Relaxed structures from a DFT study of Ni on Si's site at the C core of the basal 90° Shockley partial in SiC (P63mc)

They can include metastable forms and reference structures, such as a clean host or a free molecule. Learned potentials proposed many of the starting structures, and made any amorphous part.

The defect in the dipole's cell (C448NiSi447, charge +2, net moment 2 μB), relaxed in r2SCAN:
896
Lattice="19.5527 -20.1928 -1.5565 17.7566 20.1928 1.5522 0 0 12.3107" pbc="T T T"
Si 8.998 -2.396 -0.172
C 8.893 -5.499 -0.062
C 17.576 -17.965 -0.012
Si 19.368 -17.339 -0.007
C 19.453 -15.448 -0.008
Si 15.939 -14.793 -0.01
Si 21.24 -14.821 -0.008
C 15.969 -12.905 -0.011
C 21.282 -12.92 -0.01
Si 14.206 -12.274 -0.012
Si 19.511 -12.287 -0.01
Si 24.851 -12.309 -0.015
C 14.205 -10.402 -0.013
C 19.521 -10.396 -0.011
C 24.865 -10.399 -0.011
Si 12.43 -9.792 -0.015
Si 17.743 -9.766 -0.011
Si 23.083 -9.756 -0.01
Si 28.433 -9.764 -0.013
C 12.413 -7.918 -0.021
C 17.721 -7.873 -0.012
C 23.076 -7.845 -0.009
C 28.443 -7.834 -0.008
Si 8.884 -7.354 -0.035
Si 14.174 -7.288 -0.014
Si 19.491 -7.242 -0.01
Si 24.858 -7.202 -0.008
Si 30.235 -7.21 -0.016
C 14.134 -5.41 -0.012
C 19.437 -5.351 -0.009
C 24.83 -5.287 -0.003
C 30.261 -5.29 -0.02
Si 10.651 -4.901 -0.025
Si 5.414 -4.808 -0.022
Si 15.878 -4.751 -0.009
Si 21.202 -4.708 -0.01
Si 32.083 -4.693 -0.011
Si 26.619 -4.625 0.029
C 10.668 -3.068 -0.023
C 5.503 -2.916 -0.018
C 15.775 -2.858 -0.003
C 21.087 -2.811 -0.012
C 32.163 -2.785 -0.016
Si 13.992 -2.258 -0.003
Si 3.794 -2.237 0.011
Si 19.266 -2.199 -0.007
Si 24.647 -2.124 0.011
Si 30.376 -2.116 -0.028
C 13.763 -0.37 0.02
C 19.055 -0.313 -0.004
C 36.007 -0.303 -0.004
C 26.566 -2.686 0.086
C 4.06 -0.344 0.071
Si 11.954 0.225 0.054
Si 5.92 0.253 0.108
Si 27.182 0.545 0.353
Ni 9.269 0.177 1.068
C 8.096 -3.009 1.372
Si 25.067 0.538 1.417
C 20.229 -17.979 1.535
Si 22.035 -17.358 1.54
C 22.117 -15.464 1.533
C 16.804 -15.432 1.528
Si 18.583 -14.806 1.529
Si 23.915 -14.846 1.529
C 13.325 -12.883 1.528
C 18.622 -12.912 1.528
C 23.952 -12.937 1.526
Si 16.856 -12.281 1.527
Si 22.176 -12.293 1.529
C 11.549 -10.41 1.525
C 16.86 -10.398 1.527
C 22.19 -10.394 1.529
C 27.539 -10.41 1.526
Si 9.773 -9.807 1.522
Si 15.085 -9.778 1.526
Si 20.408 -9.762 1.529
Si 25.76 -9.756 1.528
C 9.766 -7.941 1.51
C 15.064 -7.895 1.524
C 20.392 -7.862 1.529
C 25.762 -7.833 1.531
Si 11.532 -7.331 1.524
Si 16.826 -7.258 1.527
Si 22.167 -7.227 1.53
Si 27.549 -7.192 1.535
C 11.512 -5.467 1.526
C 6.266 -5.445 1.514
C 16.774 -5.372 1.529
C 22.12 -5.331 1.531
C 27.557 -5.27 1.546
Si 8.039 -4.874 1.461
Si 13.247 -4.797 1.525
Si 18.528 -4.727 1.53
Si 23.892 -4.679 1.533
Si 29.384 -4.662 1.533
C 2.894 -2.866 1.541
C 13.171 -2.903 1.534
C 18.412 -2.833 1.532
C 23.778 -2.782 1.534
C 29.453 -2.761 1.533
Si 6.395 -2.349 1.518
Si 11.395 -2.341 1.516
Si 16.61 -2.218 1.538
Si 21.939 -2.177 1.531
Si 33.116 -2.177 1.528
C 21.696 -0.293 1.528
C 33.353 -0.282 1.506
Si 19.892 0.33 1.537
Si 35.161 0.338 1.528
Si 29.929 0.402 1.518
C 8.923 2.116 1.49
C 14.375 2.175 1.548
C 19.724 2.221 1.54
Si 10.736 2.717 1.532
Si 16.15 2.821 1.544
Si 21.466 2.869 1.539
Si 31.859 2.898 1.543
C 10.676 4.638 1.537
C 5.245 4.699 1.542
C 16.064 4.71 1.542
C 21.395 4.751 1.544
C 31.92 4.78 1.543
Si 7.052 5.308 1.522
Si 12.464 5.305 1.542
Si 17.835 5.356 1.542
Si 23.144 5.408 1.549
Si 28.425 5.462 1.547
C 7.076 7.227 1.532
C 12.439 7.218 1.542
C 17.797 7.251 1.543
C 23.118 7.285 1.546
C 28.425 7.323 1.542
Si 10.654 7.851 1.541
Si 16.011 7.869 1.543
Si 21.341 7.89 1.543
Si 26.65 7.919 1.546
C 10.658 9.769 1.544
C 16.007 9.764 1.544
C 21.33 9.769 1.542
C 26.644 9.779 1.537
Si 14.23 10.4 1.545
Si 19.558 10.398 1.543
Si 24.867 10.386 1.539
C 14.252 12.308 1.547
C 19.575 12.29 1.544
C 24.867 12.255 1.534
Si 16.042 12.929 1.547
Si 21.35 12.902 1.541
C 16.098 14.825 1.549
C 21.395 14.786 1.543
Si 17.894 15.45 1.549
Si 27.658 -2.104 1.6
C 11.112 -0.455 1.562
C 1.348 -0.315 1.552
C 16.383 -0.332 1.552
Si 3.153 0.308 1.567
Si 14.557 0.284 1.573
C 3.349 2.197 1.554
C 30.082 2.289 1.556
C 24.914 2.384 1.551
Si 5.17 2.805 1.554
Si 26.663 2.998 1.597
C 26.664 4.848 1.571
C 18.007 17.348 1.556
Si 16.256 17.993 1.553
C 28.154 -0.242 1.716
C 6.811 -0.497 1.752
C 8.247 -0.464 2.518
Si 8.841 -2.349 2.913
Si 8.884 -7.341 3.045
C 8.883 -5.477 3.021
Si 24.683 -2.126 3.043
C 30.8 -0.251 3.017
C 24.41 -0.24 3.002
Si 22.548 0.363 3.049
Si 7.916 2.746 3.015
C 7.947 4.657 3.047
C 17.572 -17.964 3.067
Si 19.364 -17.339 3.071
C 19.45 -15.448 3.069
Si 15.949 -14.781 3.068
Si 21.238 -14.82 3.07
C 15.976 -12.898 3.067
C 21.281 -12.919 3.068
Si 14.208 -12.276 3.068
Si 19.51 -12.287 3.068
Si 24.852 -12.308 3.064
C 14.207 -10.405 3.066
C 19.52 -10.395 3.068
C 24.866 -10.398 3.067
Si 12.433 -9.796 3.063
Si 17.742 -9.767 3.067
Si 23.083 -9.756 3.068
Si 28.433 -9.762 3.067
C 12.419 -7.928 3.058
C 17.72 -7.874 3.066
C 23.076 -7.845 3.068
C 28.442 -7.833 3.075
Si 14.176 -7.287 3.062
Si 19.49 -7.242 3.068
Si 24.858 -7.202 3.069
Si 30.235 -7.21 3.076
C 14.135 -5.409 3.062
C 19.436 -5.352 3.069
C 24.832 -5.29 3.069
C 30.263 -5.291 3.084
Si 5.415 -4.809 3.061
Si 10.625 -4.843 3.051
Si 15.876 -4.749 3.067
Si 21.2 -4.709 3.069
Si 32.088 -4.7 3.075
Si 26.622 -4.627 3.074
C 5.511 -2.922 3.064
C 10.587 -2.946 3.057
C 15.768 -2.854 3.072
C 21.082 -2.815 3.069
C 32.18 -2.801 3.079
C 26.573 -2.69 3.075
Si 13.976 -2.252 3.079
Si 3.792 -2.243 3.076
Si 19.263 -2.2 3.071
Si 30.408 -2.121 3.071
C 13.669 -0.372 3.119
C 3.992 -0.343 3.102
C 19.046 -0.315 3.07
C 36.001 -0.302 3.076
Si 0.505 0.323 3.094
Si 17.242 0.312 3.079
Si 32.56 0.367 3.056
C 6.06 2.148 3.081
C 11.65 2.11 3.093
C 17.068 2.204 3.079
C 22.354 2.248 3.079
C 32.706 2.256 3.078
C 27.525 2.375 3.144
Si 13.447 2.778 3.089
Si 18.823 2.845 3.077
Si 24.068 2.934 3.1
Si 34.485 2.873 3.078
Si 29.277 3.002 3.09
C 13.371 4.675 3.082
C 18.739 4.73 3.08
C 24.03 4.802 3.098
C 29.298 4.85 3.082
Si 9.756 5.279 3.072
Si 15.154 5.333 3.082
Si 20.498 5.376 3.081
Si 25.781 5.449 3.105
Si 31.07 5.438 3.081
C 9.757 7.206 3.079
C 15.12 7.236 3.082
C 20.462 7.264 3.082
C 25.769 7.313 3.089
Si 7.977 7.863 3.075
Si 13.332 7.858 3.083
Si 18.682 7.88 3.081
Si 23.993 7.907 3.084
Si 29.31 7.92 3.081
C 13.331 9.764 3.084
C 18.673 9.767 3.082
C 23.984 9.773 3.079
Si 11.553 10.416 3.083
Si 16.899 10.399 3.083
Si 22.212 10.394 3.08
C 11.569 12.341 3.086
C 16.921 12.298 3.085
C 22.221 12.277 3.08
Si 13.368 12.949 3.085
Si 18.702 12.919 3.084
Si 23.994 12.873 3.073
C 18.757 14.81 3.086
C 13.412 14.851 3.086
Si 20.542 15.43 3.084
Si 15.223 15.466 3.088
C 15.328 17.366 3.089
Si 18.913 17.98 3.095
Si 11.765 0.216 3.176
Si 5.78 0.268 3.151
Si 27.863 0.569 3.429
Si 8.338 0.255 4.336
C 8.065 -2.992 4.494
Si 29.981 0.542 4.488
C 8.787 2.103 4.533
C 20.227 -17.978 4.609
Si 22.032 -17.356 4.615
C 22.116 -15.463 4.608
C 16.802 -15.434 4.607
Si 18.582 -14.808 4.609
Si 23.914 -14.844 4.605
C 13.322 -12.889 4.606
C 18.622 -12.913 4.607
C 23.951 -12.936 4.603
Si 16.856 -12.28 4.607
Si 22.176 -12.293 4.606
C 11.55 -10.41 4.602
C 16.86 -10.398 4.606
C 22.19 -10.393 4.606
C 27.538 -10.409 4.604
Si 9.774 -9.808 4.598
Si 15.085 -9.776 4.604
Si 20.409 -9.76 4.606
Si 25.76 -9.754 4.606
C 9.767 -7.943 4.583
C 15.064 -7.892 4.602
C 20.393 -7.86 4.606
C 25.761 -7.831 4.609
Si 11.531 -7.327 4.589
Si 16.825 -7.257 4.605
Si 22.17 -7.224 4.607
Si 27.544 -7.183 4.614
C 6.262 -5.453 4.594
C 11.512 -5.461 4.582
C 16.773 -5.371 4.606
C 22.126 -5.325 4.608
C 27.535 -5.246 4.625
Si 8.025 -4.864 4.554
Si 13.252 -4.802 4.601
Si 18.527 -4.727 4.607
Si 23.904 -4.672 4.607
Si 29.339 -4.612 4.61
C 2.898 -2.86 4.618
C 13.185 -2.92 4.61
C 18.411 -2.833 4.609
C 23.812 -2.766 4.599
C 29.337 -2.634 4.606
Si 11.422 -2.368 4.626
Si 6.38 -2.291 4.609
Si 16.61 -2.219 4.611
Si 21.951 -2.175 4.602
Si 33.128 -2.178 4.609
C 1.365 -0.316 4.639
C 16.395 -0.333 4.613
C 21.699 -0.293 4.581
C 33.356 -0.283 4.606
Si 14.581 0.286 4.628
Si 19.891 0.33 4.6
Si 35.16 0.339 4.617
Si 25.115 0.393 4.594
C 3.364 2.192 4.639
C 14.392 2.177 4.619
C 19.72 2.221 4.615
C 24.957 2.287 4.63
C 30.136 2.387 4.621
Si 10.68 2.694 4.609
Si 5.19 2.793 4.642
Si 16.159 2.824 4.618
Si 21.46 2.869 4.616
Si 31.892 2.939 4.619
C 10.652 4.621 4.617
C 5.251 4.694 4.625
C 16.069 4.712 4.619
C 21.392 4.752 4.62
C 26.662 4.835 4.646
C 31.938 4.808 4.619
Si 7.056 5.307 4.606
Si 12.452 5.297 4.619
Si 17.838 5.357 4.619
Si 23.138 5.419 4.626
Si 28.425 5.451 4.63
C 7.077 7.228 4.613
C 12.435 7.214 4.62
C 17.798 7.252 4.62
C 23.115 7.292 4.623
C 28.425 7.317 4.622
Si 10.653 7.854 4.618
Si 16.013 7.87 4.62
Si 21.338 7.893 4.621
Si 26.651 7.917 4.625
C 10.657 9.771 4.621
C 16.007 9.765 4.621
C 21.328 9.77 4.619
C 26.643 9.777 4.615
Si 14.23 10.403 4.621
Si 19.557 10.399 4.621
Si 24.868 10.387 4.616
C 14.252 12.311 4.623
C 19.574 12.29 4.622
C 24.869 12.259 4.611
Si 16.042 12.93 4.623
Si 21.349 12.902 4.619
C 16.097 14.826 4.625
C 21.395 14.787 4.62
Si 17.894 15.452 4.626
C 18.006 17.351 4.632
Si 16.254 17.994 4.63
Si 27.385 -2.075 4.668
C 6.595 -0.392 4.692
Si 3.185 0.302 4.666
Si 26.665 2.979 4.671
C 11.012 -0.537 4.83
C 26.894 -0.235 4.78
C 9.484 -0.549 5.518
Si 8.979 -2.382 5.975
C 17.576 -17.965 6.143
Si 19.367 -17.34 6.148
C 19.452 -15.449 6.147
Si 15.939 -14.793 6.145
Si 21.24 -14.821 6.148
C 15.969 -12.905 6.145
C 21.282 -12.92 6.146
Si 14.206 -12.274 6.144
Si 19.511 -12.287 6.145
Si 24.851 -12.308 6.141
C 14.205 -10.402 6.142
C 19.521 -10.395 6.145
C 24.865 -10.398 6.144
Si 12.43 -9.792 6.14
Si 17.743 -9.766 6.144
Si 23.083 -9.756 6.145
Si 28.433 -9.763 6.143
C 12.414 -7.918 6.135
C 17.722 -7.873 6.143
C 23.076 -7.845 6.146
C 28.442 -7.833 6.148
Si 8.884 -7.352 6.118
Si 14.174 -7.285 6.141
Si 19.491 -7.242 6.145
Si 24.858 -7.201 6.148
Si 30.235 -7.21 6.14
C 8.892 -5.5 6.09
C 14.133 -5.408 6.143
C 19.437 -5.351 6.145
C 30.261 -5.29 6.135
Si 10.648 -4.889 6.134
Si 5.41 -4.81 6.133
Si 15.878 -4.75 6.146
Si 21.202 -4.708 6.145
Si 32.083 -4.693 6.144
C 10.655 -3.056 6.142
C 5.495 -2.922 6.133
C 21.087 -2.811 6.142
C 32.163 -2.785 6.139
Si 19.266 -2.199 6.146
Si 30.376 -2.116 6.127
C 19.054 -0.313 6.148
C 24.251 -0.26 6.105
C 30.642 -0.221 6.081
Si 22.491 0.356 6.131
Si 32.502 0.373 6.127
C 11.686 2.121 6.143
Si 7.945 2.739 6.115
C 7.954 4.653 6.14
C 24.83 -5.287 6.152
Si 26.619 -4.625 6.185
C 15.777 -2.858 6.152
C 26.566 -2.686 6.242
Si 13.994 -2.256 6.153
Si 3.792 -2.236 6.165
Si 24.647 -2.124 6.166
C 13.783 -0.368 6.174
C 4.057 -0.343 6.227
C 36.009 -0.303 6.15
Si 11.992 0.23 6.214
Si 0.501 0.324 6.168
Si 17.238 0.311 6.158
C 6.094 2.146 6.193
C 17.066 2.203 6.159
C 22.346 2.248 6.151
C 32.696 2.257 6.156
C 27.514 2.356 6.222
Si 13.465 2.796 6.152
Si 18.823 2.842 6.157
Si 24.064 2.938 6.152
Si 34.481 2.87 6.159
Si 29.269 2.954 6.175
C 13.381 4.687 6.157
C 18.739 4.729 6.158
C 24.028 4.803 6.158
C 29.292 4.822 6.167
Si 9.758 5.288 6.152
Si 15.16 5.339 6.157
Si 20.498 5.375 6.159
Si 25.78 5.447 6.178
Si 31.063 5.428 6.16
C 9.758 7.212 6.156
C 15.123 7.24 6.159
C 20.463 7.264 6.16
C 25.769 7.312 6.166
Si 7.977 7.866 6.154
Si 13.335 7.86 6.157
Si 18.682 7.88 6.159
Si 23.993 7.906 6.162
Si 29.31 7.921 6.159
C 13.334 9.764 6.159
C 18.673 9.767 6.159
C 23.984 9.773 6.156
Si 11.556 10.413 6.161
Si 16.899 10.399 6.16
Si 22.211 10.393 6.158
C 11.575 12.331 6.164
C 16.92 12.299 6.162
C 22.219 12.275 6.157
Si 13.37 12.946 6.165
Si 18.701 12.92 6.161
Si 23.993 12.87 6.151
C 13.419 14.848 6.167
C 18.757 14.812 6.163
Si 20.542 15.433 6.162
Si 15.227 15.465 6.166
C 15.335 17.365 6.169
Si 18.916 17.981 6.173
Si 5.926 0.251 6.285
Si 27.182 0.545 6.509
Si 9.413 0.213 7.355
C 8.074 -3.026 7.518
Si 8.031 -4.877 7.611
Si 25.067 0.537 7.572
C 8.968 2.1 7.582
C 20.228 -17.98 7.69
Si 22.034 -17.359 7.694
C 22.117 -15.465 7.689
C 16.804 -15.432 7.683
Si 18.583 -14.806 7.684
Si 23.915 -14.848 7.683
C 13.324 -12.883 7.683
C 18.622 -12.912 7.684
C 23.952 -12.939 7.682
Si 16.856 -12.281 7.683
Si 22.177 -12.294 7.684
C 11.549 -10.41 7.68
C 16.86 -10.398 7.682
C 22.191 -10.394 7.684
C 27.539 -10.411 7.682
Si 9.773 -9.806 7.678
Si 15.086 -9.778 7.681
Si 20.408 -9.762 7.684
Si 25.76 -9.756 7.683
C 9.765 -7.94 7.665
C 15.065 -7.895 7.678
C 20.392 -7.862 7.684
C 25.762 -7.833 7.686
Si 11.532 -7.328 7.678
Si 16.826 -7.258 7.682
Si 22.167 -7.227 7.685
Si 27.549 -7.192 7.691
C 6.259 -5.452 7.669
C 11.513 -5.466 7.68
C 16.775 -5.372 7.684
C 22.12 -5.331 7.686
C 27.557 -5.27 7.701
Si 13.247 -4.791 7.68
Si 18.529 -4.727 7.685
Si 23.892 -4.679 7.688
Si 29.384 -4.662 7.688
C 2.893 -2.868 7.696
C 13.173 -2.899 7.691
C 18.416 -2.833 7.686
C 23.778 -2.782 7.689
C 29.453 -2.761 7.688
Si 6.374 -2.358 7.679
Si 11.404 -2.315 7.673
Si 16.616 -2.218 7.691
Si 21.939 -2.177 7.686
Si 33.117 -2.177 7.683
C 11.159 -0.425 7.733
C 1.346 -0.316 7.707
C 16.395 -0.332 7.707
C 21.695 -0.293 7.683
C 33.353 -0.282 7.661
Si 3.151 0.305 7.725
Si 14.579 0.285 7.727
Si 19.89 0.329 7.692
Si 35.162 0.338 7.682
Si 29.929 0.401 7.673
C 3.35 2.196 7.711
C 14.382 2.177 7.702
C 19.724 2.221 7.695
C 30.082 2.289 7.711
C 24.914 2.384 7.706
Si 5.175 2.802 7.707
Si 10.753 2.762 7.674
Si 16.154 2.823 7.699
Si 21.466 2.869 7.694
Si 31.859 2.898 7.699
C 5.246 4.699 7.699
C 10.688 4.661 7.691
C 16.067 4.712 7.697
C 21.395 4.751 7.699
C 26.664 4.848 7.726
C 31.919 4.78 7.698
Si 7.052 5.313 7.675
Si 12.47 5.318 7.696
Si 17.837 5.357 7.697
Si 23.144 5.407 7.705
Si 28.425 5.462 7.702
C 7.076 7.231 7.69
C 12.443 7.226 7.698
C 17.798 7.251 7.698
C 23.118 7.285 7.701
C 28.425 7.323 7.697
Si 10.655 7.854 7.696
Si 16.013 7.87 7.698
Si 21.34 7.89 7.699
Si 26.65 7.919 7.702
C 10.658 9.771 7.7
C 16.007 9.765 7.699
C 21.329 9.768 7.697
C 26.644 9.779 7.692
Si 14.23 10.401 7.7
Si 19.558 10.398 7.698
Si 24.867 10.386 7.694
C 14.253 12.309 7.703
C 19.573 12.289 7.699
C 24.867 12.255 7.689
Si 16.042 12.929 7.702
Si 21.348 12.901 7.697
C 16.098 14.825 7.704
C 21.392 14.784 7.697
Si 17.894 15.45 7.704
C 18.008 17.348 7.71
Si 16.257 17.993 7.707
Si 27.658 -2.104 7.756
Si 26.662 2.998 7.753
C 6.745 -0.521 7.911
C 28.154 -0.242 7.872
C 8.269 -0.526 8.605
Si 8.816 -2.354 9.056
Si 7.937 2.723 9.135
C 17.572 -17.964 9.222
Si 19.364 -17.339 9.226
C 19.45 -15.448 9.224
Si 15.949 -14.781 9.223
Si 21.238 -14.82 9.225
C 15.976 -12.898 9.223
C 21.281 -12.92 9.223
Si 14.208 -12.276 9.223
Si 19.51 -12.287 9.223
Si 24.854 -12.313 9.219
C 14.207 -10.405 9.221
C 19.52 -10.396 9.223
C 24.868 -10.402 9.222
Si 12.433 -9.796 9.218
Si 17.742 -9.767 9.222
Si 23.084 -9.758 9.223
Si 28.433 -9.763 9.223
C 12.42 -7.928 9.212
C 17.721 -7.875 9.222
C 23.077 -7.846 9.224
C 28.442 -7.833 9.231
Si 8.883 -7.34 9.2
Si 14.177 -7.288 9.215
Si 19.49 -7.243 9.223
Si 24.859 -7.203 9.225
Si 30.235 -7.21 9.232
C 8.88 -5.476 9.175
C 14.138 -5.41 9.214
C 19.436 -5.352 9.224
C 24.832 -5.29 9.224
C 30.263 -5.291 9.24
Si 5.411 -4.817 9.219
Si 10.622 -4.838 9.198
Si 15.879 -4.749 9.222
Si 21.2 -4.71 9.225
Si 32.088 -4.7 9.23
Si 26.622 -4.627 9.23
C 5.502 -2.937 9.229
C 10.58 -2.942 9.202
C 15.777 -2.855 9.227
C 21.082 -2.815 9.225
C 32.18 -2.801 9.234
C 26.572 -2.69 9.23
Si 13.992 -2.252 9.23
Si 3.787 -2.248 9.236
Si 19.265 -2.2 9.227
Si 24.682 -2.126 9.199
Si 30.408 -2.121 9.226
C 19.048 -0.315 9.227
C 30.8 -0.251 9.172
C 36 -0.302 9.232
C 24.409 -0.24 9.157
Si 0.503 0.323 9.25
Si 17.246 0.312 9.238
Si 22.547 0.363 9.204
Si 32.561 0.367 9.211
C 6.066 2.131 9.23
C 11.663 2.115 9.242
C 17.068 2.204 9.236
C 22.354 2.248 9.235
C 32.706 2.256 9.233
Si 13.456 2.784 9.244
Si 18.823 2.845 9.233
Si 34.485 2.873 9.233
Si 29.277 3.002 9.245
C 7.953 4.639 9.192
C 13.376 4.68 9.237
C 18.74 4.731 9.236
C 29.298 4.85 9.237
Si 9.759 5.28 9.225
Si 15.157 5.336 9.238
Si 20.498 5.376 9.237
Si 31.07 5.438 9.237
C 9.758 7.206 9.234
C 15.121 7.238 9.238
C 20.463 7.264 9.237
C 25.769 7.313 9.244
Si 7.978 7.861 9.231
Si 13.333 7.86 9.238
Si 18.682 7.88 9.237
Si 23.993 7.907 9.24
Si 29.31 7.92 9.236
C 13.332 9.766 9.24
C 18.673 9.766 9.237
C 23.984 9.773 9.234
Si 11.554 10.417 9.239
Si 16.899 10.399 9.238
Si 22.211 10.393 9.235
C 11.569 12.341 9.242
C 16.92 12.298 9.24
C 22.218 12.274 9.235
Si 13.368 12.949 9.241
Si 18.701 12.919 9.239
Si 23.991 12.87 9.227
C 18.756 14.81 9.242
C 13.413 14.851 9.241
Si 20.541 15.428 9.239
Si 15.224 15.466 9.243
C 15.329 17.366 9.244
C 13.712 -0.368 9.281
C 3.976 -0.349 9.268
Si 5.764 0.242 9.301
Si 11.853 0.217 9.307
C 27.525 2.375 9.3
Si 24.068 2.934 9.256
C 24.03 4.802 9.254
Si 25.78 5.449 9.26
Si 18.913 17.98 9.25
Si 27.863 0.569 9.584
Si 8.339 0.221 10.408
Si 29.981 0.542 10.643
C 9.767 -7.942 10.738
Si 11.532 -7.328 10.741
C 11.513 -5.461 10.732
Si 8.028 -4.866 10.713
C 8.069 -2.99 10.657
C 21.7 -0.293 10.738
Si 25.115 0.393 10.749
C 8.792 2.075 10.676
C 20.227 -17.978 10.764
Si 22.031 -17.355 10.769
C 22.116 -15.463 10.763
C 16.802 -15.434 10.762
Si 18.582 -14.808 10.764
Si 23.915 -14.847 10.758
C 13.322 -12.889 10.762
C 18.622 -12.913 10.763
C 23.952 -12.939 10.757
Si 16.856 -12.281 10.763
Si 22.176 -12.294 10.761
C 11.549 -10.41 10.757
C 16.86 -10.398 10.762
C 22.191 -10.394 10.762
C 27.539 -10.414 10.758
Si 9.773 -9.807 10.753
Si 15.085 -9.776 10.759
Si 20.409 -9.761 10.762
Si 25.761 -9.756 10.761
C 15.064 -7.893 10.757
C 20.394 -7.86 10.762
C 25.761 -7.832 10.764
Si 16.826 -7.258 10.76
Si 22.17 -7.224 10.763
Si 27.544 -7.184 10.769
C 6.263 -5.454 10.752
C 16.774 -5.372 10.762
C 22.126 -5.325 10.763
C 27.535 -5.247 10.78
Si 13.258 -4.809 10.753
Si 18.528 -4.728 10.763
Si 23.904 -4.672 10.762
Si 29.339 -4.612 10.765
C 2.896 -2.863 10.778
C 13.199 -2.928 10.759
C 18.413 -2.834 10.766
C 23.812 -2.766 10.754
C 29.336 -2.634 10.761
Si 11.442 -2.397 10.762
Si 6.381 -2.297 10.762
Si 16.614 -2.219 10.768
Si 21.951 -2.176 10.758
Si 33.128 -2.178 10.765
Si 27.385 -2.075 10.823
C 6.612 -0.401 10.847
C 1.36 -0.316 10.798
C 16.401 -0.333 10.777
C 33.356 -0.283 10.762
Si 3.176 0.3 10.822
Si 14.591 0.287 10.79
Si 19.891 0.33 10.758
Si 35.159 0.339 10.773
C 3.362 2.189 10.792
C 14.393 2.178 10.778
C 19.72 2.22 10.771
C 24.957 2.287 10.785
C 30.136 2.387 10.776
Si 10.685 2.688 10.757
Si 5.19 2.785 10.785
Si 16.16 2.825 10.775
Si 21.46 2.869 10.771
Si 31.892 2.939 10.774
Si 26.665 2.979 10.826
C 10.653 4.615 10.769
C 5.253 4.685 10.778
C 16.07 4.713 10.775
C 21.392 4.752 10.776
C 26.662 4.835 10.802
C 31.938 4.808 10.774
Si 7.061 5.286 10.752
Si 12.452 5.295 10.773
Si 17.838 5.357 10.775
Si 23.138 5.419 10.781
Si 28.425 5.451 10.785
C 7.081 7.214 10.768
C 12.435 7.212 10.775
C 17.798 7.252 10.776
C 23.115 7.292 10.778
C 28.425 7.317 10.777
Si 10.652 7.851 10.774
Si 16.013 7.87 10.776
Si 21.338 7.893 10.776
Si 26.651 7.917 10.78
C 10.657 9.769 10.777
C 16.007 9.765 10.777
C 21.328 9.77 10.775
C 26.644 9.777 10.77
Si 14.23 10.403 10.778
Si 19.557 10.398 10.776
Si 24.868 10.387 10.771
C 14.252 12.311 10.779
C 19.573 12.289 10.777
C 24.868 12.259 10.766
Si 16.042 12.93 10.779
Si 21.347 12.899 10.775
C 16.097 14.826 10.781
C 21.392 14.782 10.776
Si 17.894 15.451 10.782
C 18.006 17.351 10.788
Si 16.254 17.994 10.786
C 11.052 -0.556 10.923
C 26.894 -0.235 10.935
C 9.611 -0.597 11.479
C 30.642 -0.221 12.237
C 24.252 -0.26 12.26
Si 0.498 0.325 12.324
Si 17.238 0.311 12.318
Si 22.492 0.357 12.287
Si 32.502 0.373 12.282
C 6.081 2.136 12.346
C 11.673 2.109 12.298
C 17.066 2.203 12.316
C 22.347 2.248 12.307
C 32.696 2.257 12.311
Si 7.925 2.693 12.261
Si 13.459 2.79 12.308
Si 18.823 2.842 12.313
Si 24.064 2.938 12.307
Si 34.481 2.87 12.314
Si 29.269 2.954 12.331
C 7.96 4.628 12.3
C 13.376 4.681 12.312
C 18.739 4.729 12.314
C 24.028 4.803 12.313
C 29.292 4.822 12.323
Si 9.761 5.273 12.308
Si 15.157 5.336 12.313
Si 20.498 5.375 12.315
Si 25.781 5.447 12.333
Si 31.063 5.428 12.315
C 9.757 7.202 12.312
C 15.121 7.237 12.314
C 20.463 7.263 12.315
C 25.769 7.312 12.321
Si 7.978 7.86 12.308
Si 13.333 7.856 12.313
Si 18.682 7.879 12.315
Si 23.993 7.906 12.317
Si 29.31 7.922 12.314
C 13.333 9.762 12.315
C 18.673 9.766 12.315
C 23.984 9.773 12.311
Si 11.556 10.411 12.316
Si 16.899 10.399 12.316
Si 22.211 10.393 12.313
C 11.575 12.33 12.319
C 16.92 12.298 12.318
C 22.22 12.274 12.312
Si 13.37 12.946 12.32
Si 18.701 12.919 12.317
Si 23.993 12.868 12.307
C 13.418 14.847 12.323
C 18.756 14.811 12.32
Si 20.542 15.431 12.318
Si 15.226 15.464 12.322
C 15.335 17.365 12.325
Si 18.915 17.98 12.331
C 27.514 2.356 12.377
